Relaxed structures from a DFT study of these cases:
- Re (P63/mmc)
- pseudomorphic Re on Rh(100)

They can include metastable forms and reference structures, such as a clean host or a free molecule. Learned potentials proposed many of the starting structures, and made any amorphous part.

Whole layers (ReRh9), relaxed in r2SCAN+rVV10 with the first 2 atoms held:
10
Lattice="2.6787 0 0 0 2.6787 0 0 0 37.2" pbc="T T F"
Rh 0 0 2
Rh 1.339 1.339 3.894
Rh 0 0 5.781
Rh 1.339 1.339 7.688
Rh 0 0 9.578
Rh 1.339 1.339 11.474
Rh 0 0 13.373
Rh 1.339 1.339 15.231
Rh 0 0 17.241
Re 1.339 1.339 19.063

Whole layers (ReRh9), relaxed in PBEsol with the first 2 atoms held:
10
Lattice="2.673 0 0 0 2.673 0 0 0 37.1215" pbc="T T F"
Rh 0 0 1.996
Rh 1.337 1.337 3.886
Rh 0 0 5.768
Rh 1.337 1.337 7.669
Rh 0 0 9.555
Rh 1.337 1.337 11.446
Rh 0 0 13.341
Rh 1.337 1.337 15.194
Rh 0 0 17.193
Re 1.337 1.337 19.013

Whole layers (ReRh9), relaxed in rev-vdW-DF2 with the first 2 atoms held:
10
Lattice="2.6953 0 0 0 2.6953 0 0 0 37.4306" pbc="T T F"
Rh 0 0 2.012
Rh 1.348 1.348 3.918
Rh 0 0 5.814
Rh 1.348 1.348 7.731
Rh 0 0 9.632
Rh 1.348 1.348 11.538
Rh 0 0 13.447
Rh 1.348 1.348 15.316
Rh 0 0 17.332
Re 1.348 1.348 19.162

Whole layers (ReRh9), relaxed in RPBE with the first 2 atoms held:
10
Lattice="2.725 0 0 0 2.725 0 0 0 37.8443" pbc="T T F"
Rh 0 0 2.035
Rh 1.363 1.363 3.961
Rh 0 0 5.878
Rh 1.363 1.363 7.817
Rh 0 0 9.74
Rh 1.363 1.363 11.668
Rh 0 0 13.6
Rh 1.363 1.363 15.485
Rh 0 0 17.542
Re 1.363 1.363 19.367

Whole layers (Re2Rh9), relaxed in r2SCAN+rVV10 with the first 2 atoms held:
11
Lattice="2.6787 0 0 0 2.6787 0 0 0 37.2" pbc="T T F"
Rh 0 0 2
Rh 1.339 1.339 3.894
Rh 2.678 2.678 5.779
Rh 1.339 1.339 7.686
Rh 2.678 2.678 9.575
Rh 1.338 1.338 11.469
Rh 2.677 2.677 13.368
Rh 1.338 1.338 15.248
Rh 2.678 2.678 17.204
Re 1.339 1.339 19.1
Re 2.678 2.678 21.012

Whole layers (Re2Rh9), relaxed in PBEsol with the first 2 atoms held:
11
Lattice="2.673 0 0 0 2.673 0 0 0 37.1215" pbc="T T F"
Rh 0 0 1.996
Rh 1.337 1.337 3.886
Rh 0.001 0.001 5.767
Rh 1.339 1.339 7.668
Rh 0.004 0.004 9.554
Rh 1.341 1.341 11.444
Rh 0.005 0.005 13.338
Rh 1.342 1.342 15.215
Rh 0.006 0.006 17.163
Re 1.342 1.342 19.057
Re 0.005 0.005 20.978

Whole layers (Re2Rh9), relaxed in rev-vdW-DF2 with the first 2 atoms held:
11
Lattice="2.6953 0 0 0 2.6953 0 0 0 37.4306" pbc="T T F"
Rh 0 0 2.012
Rh 1.348 1.348 3.918
Rh 0.001 0.001 5.815
Rh 1.349 1.349 7.732
Rh 0.001 0.001 9.634
Rh 1.349 1.349 11.54
Rh 0.002 0.002 13.45
Rh 1.35 1.35 15.342
Rh 0.002 0.002 17.308
Re 1.35 1.35 19.216
Re 0.002 0.002 21.131

Whole layers (Re2Rh9), relaxed in RPBE with the first 2 atoms held:
11
Lattice="2.725 0 0 0 2.725 0 0 0 37.8443" pbc="T T F"
Rh 0 0 2.035
Rh 1.363 1.363 3.961
Rh 0 0 5.878
Rh 1.363 1.363 7.818
Rh 0 0 9.74
Rh 1.363 1.363 11.668
Rh 0 0 13.6
Rh 1.363 1.363 15.513
Rh 0 0 17.499
Re 1.363 1.363 19.432
Re 2.725 2.725 21.301

Whole layers (Re3Rh9), relaxed in r2SCAN+rVV10 with the first 2 atoms held:
12
Lattice="2.6787 0 0 0 2.6787 0 0 0 37.2" pbc="T T F"
Rh 0 0 2
Rh 1.339 1.339 3.894
Rh 0 0 5.781
Rh 1.34 1.34 7.688
Rh 0.001 0.001 9.578
Rh 1.341 1.341 11.474
Rh 0.002 0.002 13.374
Rh 1.342 1.342 15.247
Rh 0.003 0.003 17.226
Re 1.343 1.343 19.104
Re 0.004 0.004 21.106
Re 1.343 1.343 22.983

Whole layers (Re3Rh9), relaxed in PBEsol with the first 2 atoms held:
12
Lattice="2.673 0 0 0 2.673 0 0 0 37.1215" pbc="T T F"
Rh 0 0 1.996
Rh 1.337 1.337 3.886
Rh 2.672 2.672 5.767
Rh 1.334 1.334 7.67
Rh 2.669 2.669 9.557
Rh 1.332 1.332 11.448
Rh 2.668 2.668 13.343
Rh 1.331 1.331 15.212
Rh 2.668 2.668 17.183
Re 1.332 1.332 19.06
Re 2.668 2.668 21.059
Re 1.332 1.332 22.941

Whole layers (Re3Rh9), relaxed in rev-vdW-DF2 with the first 2 atoms held:
12
Lattice="2.6953 0 0 0 2.6953 0 0 0 37.4306" pbc="T T F"
Rh 0 0 2.012
Rh 1.348 1.348 3.918
Rh 0 0 5.814
Rh 1.348 1.348 7.731
Rh 0 0 9.633
Rh 1.348 1.348 11.539
Rh 0.001 0.001 13.448
Rh 1.348 1.348 15.334
Rh 0.001 0.001 17.322
Re 1.349 1.349 19.211
Re 0.001 0.001 21.215
Re 1.349 1.349 23.102

Whole layers (Re3Rh9), relaxed in RPBE with the first 2 atoms held:
12
Lattice="2.725 0 0 0 2.725 0 0 0 37.8443" pbc="T T F"
Rh 0 0 2.035
Rh 1.363 1.363 3.961
Rh 0 0 5.877
Rh 1.363 1.363 7.816
Rh 0 0 9.738
Rh 1.363 1.363 11.666
Rh 0 0 13.598
Rh 1.363 1.363 15.501
Rh 0 0 17.522
Re 1.363 1.363 19.416
Re 0 0 21.431
Re 1.363 1.363 23.31

Whole layers (ReRh9), relaxed in r2SCAN+rVV10 with the first 2 atoms held:
10
Lattice="2.6787 0 0 0 2.6787 0 0 0 37.2" pbc="T T F"
Rh 0 0 2
Rh 1.339 1.339 3.894
Rh 0 0 5.778
Rh 1.339 1.339 7.684
Rh 0 0 9.58
Rh 1.339 1.339 11.475
Rh 0 0 13.339
Rh 1.339 1.339 15.326
Re 0 0 17.21
Rh 1.339 1.339 19.003

Whole layers (ReRh9), relaxed in PBEsol with the first 2 atoms held:
10
Lattice="2.673 0 0 0 2.673 0 0 0 37.1215" pbc="T T F"
Rh 0 0 1.996
Rh 1.337 1.337 3.886
Rh 0 0 5.764
Rh 1.337 1.337 7.665
Rh 0 0 9.556
Rh 1.337 1.337 11.446
Rh 0 0 13.306
Rh 1.337 1.337 15.283
Re 0 0 17.167
Rh 1.337 1.337 18.957

Whole layers (ReRh9), relaxed in rev-vdW-DF2 with the first 2 atoms held:
10
Lattice="2.6953 0 0 0 2.6953 0 0 0 37.4306" pbc="T T F"
Rh 0 0 2.012
Rh 1.348 1.348 3.918
Rh 0 0 5.813
Rh 1.348 1.348 7.73
Rh 0 0 9.637
Rh 1.348 1.348 11.543
Rh 0 0 13.419
Rh 1.348 1.348 15.416
Re 0 0 17.308
Rh 1.348 1.348 19.111

Whole layers (ReRh9), relaxed in RPBE with the first 2 atoms held:
10
Lattice="2.725 0 0 0 2.725 0 0 0 37.8443" pbc="T T F"
Rh 0 0 2.035
Rh 1.363 1.363 3.961
Rh 0 0 5.875
Rh 1.363 1.363 7.815
Rh 0 0 9.744
Rh 1.363 1.363 11.671
Rh 0 0 13.565
Rh 1.363 1.363 15.595
Re 0 0 17.492
Rh 1.363 1.363 19.3
